Relaxed point defects in Cd2SnSiP4 (I-4)

Each is one defect in a periodic cell, named by the atoms that it adds and removes. Nearby atoms may have rearranged, and its site needn't be the most stable one. Unless it was free, the lattice is the bulk crystal's, which may come from another functional.

Ta in place of one Si atom (Cd12P24Si5Sn6Ta, charge +1), loosely relaxed in r2SCAN:
48
Lattice="2.905 -8.7151 -5.5242 2.905 8.7151 -5.5242 8.7151 -2.905 5.5242" pbc="T T T"
Cd 5.764 -2.896 -8.26
Si 8.713 -0.003 -8.287
Cd 5.783 2.915 -8.252
P 4.228 -4.515 -6.995
P 7.413 -1.344 -7.033
P 4.231 1.285 -6.979
Sn 5.808 -0.088 -5.585
Cd 2.908 -8.702 -5.522
Sn 5.734 -5.808 -5.466
Cd 8.72 -2.891 -5.482
P 4.524 -1.599 -4.05
P 7.148 1.452 -4.113
P 4.466 4.335 -4.133
P 4.477 -7.393 -3.998
P 7.102 -4.25 -4.045
P 12.939 -4.211 -4.024
P 10.36 -1.583 -4.044
Cd 8.723 -5.813 -2.769
Si 5.812 -2.924 -2.764
Cd 2.883 -0.041 -2.812
Ta 5.803 2.899 -2.782
Si 11.625 -2.91 -2.745
Cd 8.768 -0.052 -2.743
P 10.31 -9.982 -1.467
P 7.154 -7.431 -1.492
P 4.472 -4.199 -1.474
P 10.285 -4.201 -1.482
P 1.301 -1.583 -1.507
P 7.139 -1.615 -1.488
P 10.28 1.626 -1.505
P 4.383 1.564 -1.411
P 7.246 4.25 -1.44
Sn 2.911 -2.829 -0.064
Sn 8.721 -8.706 -0.003
Cd 5.845 -5.811 -0.032
Cd 11.602 -5.81 0.004
Sn 8.714 -2.905 -0.008
Cd 5.827 -0.039 0.03
Cd 11.567 -0.011 -0.029
Sn 8.779 2.906 0.04
P 10.005 -7.14 1.484
P 7.413 -4.473 1.469
P 4.195 -1.329 1.487
P 10.004 -1.327 1.481
P 7.431 1.34 1.465
Si 8.709 -5.807 2.738
Cd 5.869 -2.837 2.743
Si 8.716 0.008 2.754

Ta in place of one Si atom (Cd12P24Si5Sn6Ta, charge -1, atomic moments summing to 1.2 μB), loosely relaxed in r2SCAN:
48
Lattice="2.905 -8.7151 -5.5242 2.905 8.7151 -5.5242 8.7151 -2.905 5.5242" pbc="T T T"
Cd 5.816 -0.003 -11.023
Cd 5.808 -2.943 -8.289
Si 8.716 -0.036 -8.287
Cd 5.761 2.929 -8.214
P 4.247 -4.534 -6.971
P 7.427 -1.374 -7.032
P 4.217 1.27 -6.963
Sn 5.867 -0.06 -5.588
Sn 5.755 -5.877 -5.455
Cd 2.908 -2.905 -5.521
Cd 8.737 -2.914 -5.47
P 7.179 1.477 -4.152
P 4.444 4.311 -4.161
P 4.536 -1.571 -4.069
P 7.086 -4.249 -4.045
P 12.957 -4.232 -3.983
P 10.355 -1.573 -4.026
P 4.454 -7.399 -3.944
Cd 8.729 -5.808 -2.79
Si 5.81 -2.905 -2.778
Cd 2.905 -0.002 -2.793
Cd 8.728 -0.019 -2.798
Ta 5.81 2.9 -2.772
Si 11.633 -2.909 -2.748
P 10.316 -9.993 -1.46
P 7.168 -7.443 -1.513
P 4.473 -4.163 -1.483
P 10.285 -4.197 -1.48
P 1.291 -1.558 -1.545
P 7.142 -1.605 -1.49
P 10.255 1.637 -1.515
P 4.388 1.531 -1.392
P 7.246 4.269 -1.401
Cd 5.824 -5.824 -0.064
Sn 2.853 -2.85 -0.067
Sn 8.718 -8.713 0
Sn 8.709 -2.891 -0.011
Cd 5.812 -0.026 0.032
Cd 11.567 0.027 -0.046
Sn 8.772 2.942 0.042
P 7.398 -4.468 1.446
P 9.996 -7.127 1.483
P 4.187 -1.351 1.474
P 10.004 -1.313 1.469
P 7.452 1.334 1.472
Si 8.684 -5.793 2.735
Cd 5.844 -2.865 2.782
Si 8.727 0.011 2.769

Ta in place of one Si atom (Cd12P24Si5Sn6Ta, charge -3), loosely relaxed in r2SCAN:
48
Lattice="2.905 -8.7151 -5.5242 2.905 8.7151 -5.5242 8.7151 -2.905 5.5242" pbc="T T T"
Cd 5.806 0.011 -10.962
Cd 5.825 -2.983 -8.255
Si 8.706 -0.058 -8.299
Cd 5.75 3.002 -8.176
P 7.465 -1.4 -7.025
P 4.21 1.292 -6.952
P 4.25 -4.568 -6.94
Sn 5.936 -0.01 -5.602
Sn 5.664 5.816 -5.637
Sn 5.808 -6.012 -5.493
Cd 2.942 -2.897 -5.536
Cd 8.753 -2.903 -5.43
P 7.19 1.601 -4.182
P 7.076 -4.252 -4.089
P 4.577 -1.552 -4.113
P 4.457 4.243 -4.07
P 10.354 -1.535 -3.997
P 12.972 -4.247 -3.919
P 4.409 -7.394 -3.847
Cd 8.709 0.077 -2.857
Cd 8.722 -5.773 -2.814
Si 5.854 -2.885 -2.827
Cd 2.93 -0.006 -2.821
Si 11.633 -2.882 -2.74
Ta 5.874 2.939 -2.724
P 1.241 -1.476 -1.584
P 10.314 -10.005 -1.452
P 7.188 -7.459 -1.549
P 10.286 -4.181 -1.473
P 4.51 -4.093 -1.514
P 7.195 -1.573 -1.543
P 4.546 1.449 -1.525
P 10.275 1.668 -1.518
P 7.283 4.296 -1.341
Cd 5.822 -5.819 -0.168
Sn 8.718 -8.7 -0.003
Sn 8.713 -2.852 -0.031
Cd 5.84 -0.069 0.021
Cd 11.576 0.064 -0.037
Sn 8.809 2.937 0.076
P 7.367 -4.444 1.391
P 4.149 -1.353 1.418
P 9.988 -7.078 1.473
P 10.007 -1.285 1.468
P 7.444 1.331 1.48
Si 8.658 -5.729 2.708
Cd 5.804 -2.847 2.746
Si 8.724 0.022 2.785

Ta in place of one Si atom (Cd12P24Si5Sn6Ta, charge -2, atomic moments summing to 0.6 μB), loosely relaxed in r2SCAN:
48
Lattice="2.905 -8.7151 -5.5242 2.905 8.7151 -5.5242 8.7151 -2.905 5.5242" pbc="T T T"
Cd 5.807 -0.009 -11
Cd 5.794 -2.955 -8.282
Si 8.706 -0.064 -8.283
Cd 5.73 2.925 -8.179
P 4.236 -4.547 -6.971
P 7.438 -1.408 -7.038
P 4.196 1.252 -6.939
Sn 5.892 -0.069 -5.574
Sn 5.704 5.842 -5.59
Sn 5.744 -5.93 -5.462
Cd 8.737 -2.944 -5.471
Sn 11.604 0 -5.519
P 7.076 -4.264 -4.062
P 4.53 -1.594 -4.071
P 7.162 1.506 -4.115
P 4.427 4.27 -4.1
P 12.944 -4.237 -3.961
P 10.336 -1.578 -4.021
P 4.427 -7.415 -3.895
Cd 8.709 -5.815 -2.794
Si 5.806 -2.929 -2.79
Cd 2.912 -0.006 -2.807
Cd 8.718 -0.009 -2.808
Ta 5.818 2.906 -2.75
Si 11.617 -2.908 -2.739
P 1.265 -1.533 -1.572
P 7.149 -7.453 -1.51
P 4.463 -4.157 -1.489
P 10.267 -4.205 -1.476
P 7.139 -1.615 -1.507
P 10.252 1.639 -1.518
P 10.306 -9.999 -1.447
P 4.409 1.518 -1.424
P 7.258 4.271 -1.411
Cd 5.785 -5.834 -0.074
Cd 11.617 -5.823 0.001
Sn 8.693 -2.889 -0.012
Cd 5.797 -0.037 0.012
Cd 11.565 0.041 -0.042
Sn 8.763 2.937 0.051
P 7.372 -4.473 1.429
P 9.98 -7.126 1.489
P 4.175 -1.351 1.457
P 9.991 -1.307 1.467
P 7.431 1.32 1.476
Si 8.662 -5.779 2.728
Cd 5.833 -2.855 2.769
Si 8.712 0.01 2.773

Ta in place of one Si atom (Cd12P24Si5Sn6Ta, atomic moments summing to 0.6 μB), loosely relaxed in r2SCAN:
48
Lattice="2.905 -8.7151 -5.5242 2.905 8.7151 -5.5242 8.7151 -2.905 5.5242" pbc="T T T"
Cd 5.781 -2.927 -8.274
Si 8.713 -0.019 -8.287
Cd 5.764 2.918 -8.223
P 4.229 -4.525 -6.989
P 7.418 -1.367 -7.044
P 4.226 1.268 -6.961
Sn 5.841 -0.092 -5.582
Cd 2.911 -8.706 -5.509
Sn 5.731 -5.847 -5.463
Cd 8.727 -2.905 -5.48
P 7.091 -4.252 -4.052
P 4.526 -1.598 -4.058
P 7.149 1.456 -4.128
P 4.476 4.332 -4.148
P 4.458 -7.395 -3.962
P 12.95 -4.22 -4.002
P 10.355 -1.579 -4.034
Cd 8.723 -5.813 -2.786
Si 5.812 -2.923 -2.77
Cd 2.911 -0.012 -2.813
Cd 8.757 -0.029 -2.76
Ta 5.805 2.898 -2.777
Si 11.63 -2.909 -2.742
P 10.307 -9.989 -1.465
P 7.155 -7.433 -1.5
P 4.471 -4.183 -1.475
P 10.282 -4.202 -1.484
P 1.302 -1.554 -1.537
P 7.141 -1.611 -1.494
P 10.286 1.632 -1.51
P 4.389 1.557 -1.382
P 7.244 4.253 -1.413
Sn 2.886 -2.823 -0.072
Sn 8.715 -8.708 -0.002
Cd 5.824 -5.821 -0.036
Cd 11.606 -5.814 0.003
Sn 8.712 -2.898 -0.012
Cd 5.824 -0.028 0.026
Cd 11.583 0.012 -0.027
Sn 8.785 2.925 0.035
P 9.999 -7.136 1.485
P 7.405 -4.469 1.457
P 4.195 -1.329 1.478
P 10.005 -1.317 1.472
P 7.444 1.34 1.463
Si 8.703 -5.792 2.735
Cd 5.847 -2.849 2.755
Si 8.716 0.008 2.757

Ta in place of one Si atom (Cd12P24Si5Sn6Ta, charge +1), relaxed in HSE06:
48
Lattice="2.905 -8.7151 -5.5242 2.905 8.7151 -5.5242 8.7151 -2.905 5.5242" pbc="T T T"
Cd 5.764 -2.899 -8.258
Si 8.712 0 -8.287
Cd 5.781 2.915 -8.253
P 4.23 -4.523 -6.993
P 7.409 -1.341 -7.034
P 4.233 1.279 -6.978
Sn 5.81 -0.087 -5.585
Cd 2.908 -8.703 -5.522
Sn 5.738 -5.81 -5.469
Cd 8.717 -2.892 -5.484
P 4.531 -1.594 -4.052
P 7.134 1.454 -4.105
P 4.484 4.333 -4.124
P 4.481 -7.389 -4.001
P 7.098 -4.253 -4.047
P 12.933 -4.214 -4.026
P 10.365 -1.584 -4.049
Cd 8.722 -5.815 -2.766
Si 5.814 -2.922 -2.765
Cd 2.883 -0.039 -2.815
Ta 5.805 2.898 -2.78
Si 11.624 -2.912 -2.745
Cd 8.771 -0.05 -2.742
P 10.305 -9.979 -1.463
P 7.152 -7.434 -1.487
P 4.469 -4.193 -1.474
P 10.281 -4.198 -1.478
P 1.305 -1.588 -1.506
P 7.142 -1.617 -1.488
P 10.28 1.632 -1.5
P 4.386 1.576 -1.418
P 7.242 4.236 -1.445
Sn 2.913 -2.83 -0.065
Sn 8.719 -8.706 -0.004
Cd 5.84 -5.807 -0.027
Cd 11.604 -5.811 0.005
Sn 8.714 -2.904 -0.01
Cd 5.83 -0.035 0.027
Cd 11.572 -0.011 -0.025
Sn 8.778 2.905 0.04
P 9.999 -7.142 1.48
P 7.417 -4.468 1.469
P 4.188 -1.329 1.483
P 9.998 -1.329 1.477
P 7.437 1.342 1.464
Si 8.709 -5.806 2.738
Cd 5.864 -2.837 2.743
Si 8.715 0.006 2.756

Ta in place of one Si atom (Cd12P24Si5Sn6Ta, atomic moments summing to 0.6 μB), relaxed in HSE06:
48
Lattice="2.905 -8.7151 -5.5242 2.905 8.7151 -5.5242 8.7151 -2.905 5.5242" pbc="T T T"
Cd 5.815 0.006 -11.035
Cd 5.788 -2.937 -8.273
Si 8.711 -0.018 -8.287
Cd 5.765 2.919 -8.225
P 4.232 -4.535 -6.984
P 7.413 -1.363 -7.042
P 4.228 1.263 -6.961
Sn 5.841 -0.088 -5.584
Sn 5.738 -5.845 -5.463
Cd 8.728 -2.906 -5.482
P 7.086 -4.252 -4.051
P 4.533 -1.591 -4.061
P 7.137 1.459 -4.128
P 4.492 4.327 -4.147
P 4.464 -7.39 -3.968
P 12.948 -4.228 -4.002
P 10.361 -1.577 -4.035
Cd 8.723 -5.815 -2.784
Si 5.812 -2.919 -2.769
Cd 2.912 -0.006 -2.814
Cd 8.754 -0.023 -2.76
Ta 5.808 2.898 -2.776
Si 11.63 -2.913 -2.743
P 10.301 -9.988 -1.463
P 7.155 -7.436 -1.498
P 4.466 -4.175 -1.474
P 10.278 -4.198 -1.48
P 1.309 -1.561 -1.536
P 7.143 -1.611 -1.491
P 10.281 1.639 -1.508
P 4.39 1.57 -1.387
P 7.24 4.238 -1.411
Sn 2.887 -2.825 -0.069
Sn 8.714 -8.709 -0.004
Cd 5.82 -5.819 -0.034
Cd 11.608 -5.814 0.003
Sn 8.712 -2.896 -0.013
Cd 5.822 -0.022 0.024
Cd 11.587 0.014 -0.027
Sn 8.782 2.923 0.037
P 9.995 -7.139 1.481
P 7.408 -4.465 1.455
P 4.189 -1.331 1.477
P 10.001 -1.319 1.468
P 7.45 1.34 1.463
Si 8.704 -5.792 2.733
Cd 5.839 -2.856 2.758
Si 8.716 0.005 2.759

Ta in place of one Si atom (Cd12P24Si5Sn6Ta, charge -1, atomic moments summing to 1.2 μB), relaxed in HSE06:
48
Lattice="2.905 -8.7151 -5.5242 2.905 8.7151 -5.5242 8.7151 -2.905 5.5242" pbc="T T T"
Cd 5.816 -0.003 -11.026
Cd 5.816 -2.952 -8.295
Si 8.716 -0.036 -8.286
Cd 5.762 2.927 -8.215
P 4.252 -4.54 -6.97
P 7.419 -1.371 -7.034
P 4.223 1.264 -6.961
Sn 5.867 -0.06 -5.586
Sn 5.76 -5.875 -5.457
Cd 2.91 -2.904 -5.521
Cd 8.737 -2.914 -5.474
P 4.462 4.305 -4.163
P 4.54 -1.567 -4.067
P 7.161 1.482 -4.149
P 7.079 -4.25 -4.045
P 12.954 -4.237 -3.984
P 10.36 -1.57 -4.025
P 4.462 -7.396 -3.95
Cd 8.731 -5.808 -2.789
Si 5.808 -2.905 -2.773
Cd 2.907 0.005 -2.79
Cd 8.719 -0.015 -2.801
Ta 5.812 2.904 -2.765
Si 11.635 -2.909 -2.748
P 10.312 -9.99 -1.462
P 7.17 -7.445 -1.512
P 4.465 -4.159 -1.477
P 10.281 -4.191 -1.476
P 1.295 -1.564 -1.549
P 7.143 -1.607 -1.486
P 10.25 1.64 -1.518
P 4.387 1.544 -1.393
P 7.246 4.258 -1.396
Cd 5.818 -5.826 -0.058
Sn 2.85 -2.848 -0.064
Sn 8.717 -8.714 -0.003
Sn 8.709 -2.889 -0.01
Cd 5.808 -0.019 0.03
Cd 11.574 0.031 -0.046
Sn 8.773 2.939 0.042
P 7.404 -4.466 1.443
P 9.993 -7.132 1.476
P 4.183 -1.356 1.475
P 10.002 -1.314 1.465
P 7.458 1.337 1.47
Si 8.685 -5.796 2.731
Cd 5.839 -2.875 2.787
Si 8.728 0.01 2.768

Ta in place of one Si atom (Cd12P24Si5Sn6Ta, charge -2, atomic moments summing to 0.6 μB), relaxed in HSE06:
48
Lattice="2.905 -8.7151 -5.5242 2.905 8.7151 -5.5242 8.7151 -2.905 5.5242" pbc="T T T"
Cd 5.806 -0.008 -11.005
Cd 5.803 -2.969 -8.29
Si 8.706 -0.064 -8.285
Cd 5.731 2.924 -8.186
P 4.241 -4.555 -6.968
P 7.428 -1.405 -7.041
P 4.203 1.249 -6.937
Sn 5.895 -0.067 -5.576
Sn 5.7 5.842 -5.591
Sn 5.749 -5.928 -5.463
Cd 2.904 -2.916 -5.522
Cd 8.738 -2.944 -5.478
Sn 11.601 -0.002 -5.523
P 7.069 -4.264 -4.064
P 4.538 -1.586 -4.072
P 7.139 1.506 -4.113
P 4.449 4.264 -4.1
P 12.943 -4.241 -3.961
P 10.339 -1.574 -4.02
P 4.436 -7.409 -3.905
Cd 8.71 -5.816 -2.793
Si 5.804 -2.927 -2.786
Cd 2.916 0 -2.8
Cd 8.705 -0.005 -2.81
Si 11.62 -2.906 -2.74
Ta 5.821 2.912 -2.739
P 1.268 -1.538 -1.573
P 10.301 -9.994 -1.451
P 7.148 -7.455 -1.509
P 4.454 -4.152 -1.486
P 10.266 -4.199 -1.474
P 7.14 -1.62 -1.5
P 10.246 1.64 -1.518
P 4.406 1.532 -1.42
P 7.263 4.259 -1.405
Cd 5.775 -5.837 -0.066
Sn 8.696 -2.89 -0.01
Cd 5.79 -0.031 0.013
Cd 11.575 0.046 -0.036
Sn 8.77 2.935 0.053
P 7.376 -4.472 1.427
P 9.973 -7.13 1.481
P 4.166 -1.36 1.455
P 9.99 -1.311 1.463
P 7.44 1.324 1.473
Si 8.662 -5.782 2.727
Cd 5.826 -2.864 2.774
Si 8.713 0.009 2.771

Ta in place of one Si atom (Cd12P24Si5Sn6Ta, charge -3), relaxed in HSE06:
48
Lattice="2.905 -8.7151 -5.5242 2.905 8.7151 -5.5242 8.7151 -2.905 5.5242" pbc="T T T"
Cd 5.807 0.012 -10.967
Cd 5.833 -3.001 -8.275
Si 8.705 -0.058 -8.297
Cd 5.754 2.995 -8.176
P 7.453 -1.402 -7.033
P 4.257 -4.574 -6.938
P 4.216 1.285 -6.949
Sn 5.94 -0.014 -5.604
Sn 5.67 5.826 -5.631
Sn 5.813 -6.008 -5.491
Cd 2.947 -2.897 -5.533
Cd 8.748 -2.906 -5.437
P 7.16 1.601 -4.179
P 7.066 -4.254 -4.085
P 4.581 -1.542 -4.108
P 4.484 4.235 -4.086
P 10.357 -1.533 -3.999
P 4.42 -7.387 -3.857
P 12.971 -4.253 -3.924
Cd 8.691 0.074 -2.865
Cd 8.722 -5.773 -2.809
Si 5.849 -2.882 -2.82
Cd 2.93 0.005 -2.813
Si 11.637 -2.883 -2.744
Ta 5.88 2.951 -2.716
P 1.248 -1.487 -1.583
P 10.31 -10 -1.454
P 7.186 -7.46 -1.544
P 10.286 -4.175 -1.471
P 4.5 -4.088 -1.507
P 7.192 -1.578 -1.532
P 4.542 1.476 -1.529
P 10.266 1.663 -1.524
P 7.287 4.287 -1.334
Cd 5.811 -5.82 -0.154
Sn 8.717 -8.702 -0.004
Sn 8.713 -2.855 -0.026
Cd 5.833 -0.049 0.013
Cd 11.583 0.067 -0.038
Sn 8.815 2.931 0.073
P 7.375 -4.446 1.395
P 4.149 -1.352 1.418
P 9.984 -7.088 1.467
P 10 -1.285 1.464
P 7.452 1.339 1.477
Si 8.662 -5.74 2.711
Cd 5.804 -2.855 2.753
Si 8.725 0.026 2.784

As in place of one Sn atom (AsCd24P48Si12Sn11, charge +1), relaxed in r2SCAN:
96
Lattice="-8.7151 -8.7151 -5.5242 8.7151 -8.7151 -5.5242 5.8101 -5.8101 11.0483" pbc="T T T"
P 1.597 -16.081 -9.576
Cd 0.026 -14.522 -8.254
P -4.218 -12.916 -6.986
P 1.588 -12.893 -6.989
P 1.492 -18.648 -6.914
Cd 2.901 -20.324 -5.513
As 0.003 -17.429 -5.533
Cd -2.884 -14.529 -5.509
Cd 2.896 -14.538 -5.539
Sn 0.012 -11.589 -5.526
Sn 5.802 -11.631 -5.535
Cd -2.934 -8.718 -5.485
P 4.537 -19.003 -4.065
P 1.215 -15.945 -4.14
P -1.287 -13.174 -4.055
P 7.114 -10.064 -4.052
P 1.307 -10.007 -4.055
P -1.286 -7.371 -4.06
P 4.505 -13.205 -4.049
P -4.574 -10.042 -3.985
P 4.581 -7.368 -3.994
Cd 2.907 -17.449 -2.798
Si -0.043 -14.556 -2.794
Si 5.805 -14.532 -2.766
Cd -2.901 -11.603 -2.755
Cd 2.9 -11.613 -2.784
Si 0.008 -8.688 -2.766
Cd -2.89 -5.793 -2.775
Cd 2.914 -5.802 -2.753
Cd 8.695 -11.617 -2.729
Si 5.847 -8.761 -2.736
Si -5.845 -8.658 -2.731
P 4.496 -21.625 -1.489
P -1.343 -15.827 -1.478
P 4.465 -15.836 -1.504
P 1.341 -13.283 -1.545
P 7.132 -13.247 -1.468
P -1.311 -9.998 -1.493
P 4.476 -10.011 -1.473
P -4.465 -7.407 -1.48
P 1.333 -7.402 -1.474
P -1.317 -4.192 -1.479
P 7.228 -7.494 -1.389
Sn 2.94 -20.332 0.005
Cd 0.005 -17.42 0.011
Cd 5.8 -17.435 0.001
Sn -2.913 -14.514 0.003
Sn 2.918 -14.526 -0.014
Sn 8.716 -14.54 -0.002
Cd 0.011 -11.645 -0.043
Cd 5.826 -11.604 -0.01
Sn -2.883 -8.71 -0.009
Sn 2.892 -8.712 -0.002
Cd 0.008 -5.791 0.015
Sn 2.904 -2.903 0.01
P 7.506 -10.195 1.388
P 4.213 -18.77 1.515
P 1.631 -16.093 1.478
P 7.417 -16.099 1.481
P -1.597 -12.951 1.466
P 10.017 -12.955 1.467
P 4.214 -12.942 1.469
P 1.612 -10.311 1.46
P -1.608 -7.134 1.478
P 4.18 -7.123 1.463
P 1.604 -4.45 1.508
Si 8.776 -11.578 2.735
Cd 0.009 -8.719 2.75
Cd 5.811 -8.682 2.724
Si 2.912 -17.424 2.777
Si 8.725 -17.417 2.761
Cd 0.015 -14.518 2.762
Cd 5.817 -14.519 2.77
Cd 11.636 -14.528 2.76
Si -2.888 -11.618 2.752
Si 2.914 -11.621 2.757
Si 2.902 -5.795 2.769
P 10.048 -16.118 4.047
P 7.406 -12.856 4.001
P -1.576 -10.315 4.035
P 4.264 -10.313 4.006
P 1.584 -7.105 4.04
P 4.232 -4.496 4.043
P 4.223 -16.117 4.063
P 1.586 -12.905 4.056
P 10.072 -10.308 4.057
Cd 8.743 -14.477 5.525
Sn -0.001 -11.6 5.516
Sn 5.819 -11.603 5.511
Cd 2.922 -8.72 5.508
P 1.297 -10.036 6.997
P 7.11 -10.043 7.002
P 4.523 -7.389 6.996
Si 5.821 -8.708 8.286
P 7.158 -7.42 9.565
Cd 5.815 -5.817 11.037

As in place of one Sn atom (AsCd24P48Si12Sn11, charge -1), relaxed in r2SCAN:
96
Lattice="-8.7151 -8.7151 -5.5242 8.7151 -8.7151 -5.5242 5.8101 -5.8101 11.0483" pbc="T T T"
P 1.626 -16.108 -9.575
Cd -0.004 -14.546 -8.282
P 1.577 -18.69 -7.029
P -4.232 -12.918 -7.004
P 1.573 -12.915 -7.006
Cd 2.875 -14.554 -5.514
Sn -5.803 -11.616 -5.529
Sn -0.011 -11.632 -5.524
Sn 5.806 -11.613 -5.524
Cd 2.891 -8.747 -5.515
Cd 8.709 -8.71 -5.516
P 1.249 -15.852 -4.052
P 4.511 -13.198 -4.058
P -4.485 -10.038 -4.083
P 4.491 -7.394 -4.067
P 4.505 -19.001 -4.046
P -1.299 -13.2 -4.042
P 1.277 -10.065 -4.034
P 7.082 -10.032 -4.046
P -1.293 -7.383 -4.043
Cd 2.856 -17.421 -2.79
Si 0.022 -14.518 -2.762
Si 5.802 -14.517 -2.762
Cd -2.91 -11.623 -2.769
Cd 8.722 -11.584 -2.753
Si -5.799 -8.749 -2.776
Si -0.005 -8.719 -2.758
Si 5.809 -8.676 -2.759
Cd -2.914 -5.813 -2.757
Cd 2.904 -5.809 -2.773
Cd 2.914 -11.625 -2.747
P 4.476 -21.622 -1.473
P -1.323 -15.804 -1.477
P 4.465 -15.817 -1.492
P 1.32 -13.211 -1.453
P 7.133 -13.219 -1.488
P -1.336 -10.005 -1.47
P 4.49 -10.001 -1.482
P -4.487 -7.426 -1.489
P 1.327 -7.422 -1.48
P 7.148 -7.431 -1.497
P -1.334 -4.196 -1.479
Cd 5.795 -17.426 -0.01
Sn -2.908 -14.52 -0.009
Sn 2.898 -14.52 -0.005
Sn 8.711 -14.511 -0.009
Cd -0.007 -11.609 0.018
Cd 5.838 -11.593 0.022
Cd 11.578 -11.585 -0.02
Sn -2.92 -8.711 -0.001
Sn 2.915 -8.712 -0.007
As 8.704 -8.718 -0.001
Cd 0 -5.807 0.001
Cd 5.827 -5.839 -0.02
P 4.188 -18.762 1.471
P 1.607 -16.1 1.473
P 7.422 -16.1 1.462
P -1.629 -12.945 1.484
P 4.192 -12.944 1.469
P 9.986 -12.938 1.481
P 1.613 -10.274 1.481
P 7.419 -10.29 1.518
P -1.622 -7.135 1.476
P 4.196 -7.137 1.481
P 1.612 -4.471 1.477
Cd 5.809 -14.52 2.748
Si 2.901 -17.431 2.757
Si 8.704 -17.429 2.761
Cd -0.008 -14.526 2.756
Cd 11.606 -14.508 2.755
Si -2.918 -11.611 2.765
Si 2.904 -11.616 2.757
Si 8.662 -11.624 2.771
Cd -0.004 -8.707 2.763
Cd 5.823 -8.719 2.761
Si 2.905 -5.802 2.76
P 4.244 -16.141 4.027
P 10.042 -16.14 4.035
P 1.576 -12.913 4.033
P -1.577 -10.326 4.046
P 4.225 -10.329 4.048
P 10.024 -10.339 4.038
P 1.576 -7.097 4.046
P 7.38 -12.95 4.071
P 4.221 -4.506 4.052
Cd 2.927 -14.519 5.497
Sn -0.001 -11.628 5.521
Sn 5.808 -11.627 5.518
Sn 11.597 -11.619 5.522
Cd 2.899 -8.714 5.528
Cd 8.71 -8.718 5.513
P 1.283 -10.044 7.002
P 7.092 -10.042 7
P 4.512 -7.374 7.004
Si 5.802 -8.711 8.285
P 7.132 -7.42 9.569

As in place of one Sn atom (AsCd24P48Si12Sn11, atomic moments summing to 0.5 μB), relaxed in r2SCAN:
96
Lattice="-8.7151 -8.7151 -5.5242 8.7151 -8.7151 -5.5242 5.8101 -5.8101 11.0483" pbc="T T T"
P 1.61 -16.097 -9.576
Cd 0.01 -14.54 -8.267
P 1.539 -18.675 -6.978
P -4.224 -12.918 -6.993
P 1.58 -12.907 -6.998
Cd 2.885 -14.545 -5.524
Sn -5.808 -11.62 -5.52
Sn 0 -11.612 -5.524
Sn 5.802 -11.624 -5.527
Cd -2.91 -8.715 -5.517
P 4.519 -19.004 -4.054
P 1.242 -15.89 -4.081
P 4.506 -13.202 -4.051
P 7.095 -10.047 -4.051
P -1.291 -7.377 -4.051
P -1.294 -13.187 -4.047
P -4.53 -10.041 -4.035
P 1.291 -10.035 -4.045
P 4.53 -7.379 -4.033
Cd 2.882 -17.436 -2.789
Si -0.007 -14.533 -2.775
Si 5.804 -14.525 -2.763
Cd -2.906 -11.613 -2.762
Cd 2.905 -11.618 -2.766
Si -5.822 -8.704 -2.753
Si 0.001 -8.703 -2.761
Si 5.823 -8.718 -2.75
Cd -2.902 -5.804 -2.765
Cd 2.907 -5.805 -2.761
Cd 8.705 -11.6 -2.744
P 4.484 -21.624 -1.479
P -1.331 -15.811 -1.476
P 4.465 -15.826 -1.495
P 1.331 -13.242 -1.493
P 7.133 -13.234 -1.478
P -1.326 -10 -1.481
P 4.48 -10.005 -1.477
P -4.477 -7.417 -1.483
P 1.33 -7.413 -1.476
P -1.326 -4.194 -1.477
P 7.181 -7.467 -1.449
Sn 2.911 -20.333 0.004
Cd -0.001 -17.426 -0.001
Cd 5.795 -17.434 -0.003
Sn -2.91 -14.517 -0.001
Sn 2.908 -14.523 -0.006
Sn 8.713 -14.525 -0.002
Cd 0 -11.625 -0.01
Cd 5.83 -11.6 0.004
Cd 11.597 -11.599 -0.005
Sn -2.903 -8.71 -0.002
Sn 2.902 -8.712 -0.001
As 8.715 -8.714 -0.001
Cd 0.004 -5.8 0.009
Cd 5.831 -5.83 -0.003
Cd -0.001 -0.004 -0.002
P 4.201 -18.769 1.497
P 1.617 -16.097 1.476
P 7.417 -16.102 1.472
P -1.613 -12.947 1.477
P 4.205 -12.943 1.471
P 10.003 -12.948 1.476
P 1.61 -10.293 1.473
P 7.461 -10.249 1.455
P -1.615 -7.136 1.478
P 4.188 -7.13 1.474
P 1.607 -4.462 1.494
Cd 5.823 -8.698 2.741
Si 2.905 -17.428 2.768
Si 8.714 -17.424 2.761
Cd 0.005 -14.521 2.761
Cd 5.813 -14.521 2.761
Cd 11.621 -14.521 2.76
Si -2.904 -11.615 2.76
Si 2.909 -11.617 2.758
Si 8.72 -11.603 2.754
Cd 0.002 -8.714 2.759
Si 2.903 -5.799 2.766
P 4.233 -16.131 4.046
P 10.044 -16.132 4.042
P 1.582 -12.907 4.047
P 7.392 -12.902 4.038
P -1.577 -10.322 4.042
P 4.248 -10.32 4.025
P 10.047 -10.325 4.05
P 1.579 -7.1 4.045
P 4.227 -4.502 4.048
Cd 8.721 -14.517 5.527
Sn -0.001 -11.615 5.522
Sn 5.812 -11.614 5.517
Cd 2.911 -8.719 5.516
P 1.291 -10.04 7
P 7.1 -10.042 7.002
P 4.516 -7.382 7
Si 5.811 -8.709 8.286
P 7.146 -7.421 9.567
